Relaxed point defects in LaNi4Mg (F-43m)

Each is one defect in a periodic cell, named by the atoms that it adds and removes. Nearby atoms may have rearranged, and its site needn't be the most stable one. Unless it was free, the lattice is the bulk crystal's, which may come from another functional.

One interstitial H atom (HLa8Mg8Ni32, net moment 5.4 μB), relaxed in r2SCAN with the lattice free:
49
Lattice="7.0961 0 -7.0961 -7.0961 -7.0961 0 0 7.0961 -7.0961" pbc="T T T"
Mg 1.758 1.771 -12.418
Mg 5.306 5.319 -12.423
Ni 0.855 -0.878 -11.524
Ni -0.89 0.868 -11.524
Ni 4.407 2.674 -11.524
Ni 2.662 4.419 -11.524
La 7.075 3.551 -10.655
La 3.531 -0.002 -10.648
Ni -0.89 -0.878 -9.779
Ni 0.857 0.87 -9.776
Ni 2.659 2.672 -9.776
Ni 4.407 4.419 -9.779
Mg 1.758 -1.772 -8.875
Mg -1.785 1.771 -8.875
Mg 5.301 1.771 -8.875
Mg 1.758 5.314 -8.875
Ni -0.901 -2.666 -7.969
Ni -2.678 -0.889 -7.969
Ni 4.407 -0.878 -7.972
Ni 2.659 0.87 -7.974
Ni 0.857 2.672 -7.974
Ni -0.89 4.419 -7.972
Ni 0.805 -4.372 -7.921
Ni -4.384 0.817 -7.921
La 3.538 -3.545 -7.095
La -0.015 -0.002 -7.102
La 7.075 -0.009 -7.095
La 3.531 3.544 -7.102
Ni -0.901 -4.419 -6.216
Ni 0.852 -2.666 -6.216
Ni -4.432 -0.889 -6.216
Ni 2.662 -0.878 -6.227
Ni -2.678 0.865 -6.216
Ni 4.407 0.868 -6.227
Ni -0.89 2.674 -6.227
Ni 0.855 4.419 -6.227
Mg -1.79 -1.777 -5.327
Mg 1.758 1.771 -5.332
Ni -2.678 -4.419 -4.439
Ni -4.432 -2.666 -4.439
Ni 0.852 -0.889 -4.439
Ni -0.901 0.865 -4.439
La -0.015 -3.552 -3.552
La 3.538 -0.009 -3.559
Ni -4.384 -4.372 -2.733
Ni -2.678 -2.666 -2.685
Ni -0.901 -0.889 -2.685
Ni 0.805 0.817 -2.733
H -5.338 -5.325 -1.779
